Relaxed structures: Mn6N

In Mn6N, every Mn atom was replaced by V, Cr or Fe. Each began in the structure of Mn6N, and the atoms and the lattice relaxed within its symmetry.

V6N (P-31m), unstable to distortion according to a learned potential, relaxed in PBEsol (VASP):
{"group": "P-31m", "cell": {"a": 4.631, "c": 4.577}, "sites": [["N", "1a", 0, 0, 0], ["V", "6k", 0, 0.3379, 0.2563]]}

V6N (P-31m), held on the lattice of Mn6N, relaxed in PBEsol (VASP):
{"group": "P-31m", "cell": {"a": 4.403, "c": 4.052}, "sites": [["N", "1a", 0, 0, 0], ["V", "6k", 0, 0.346, 0.2585]]}
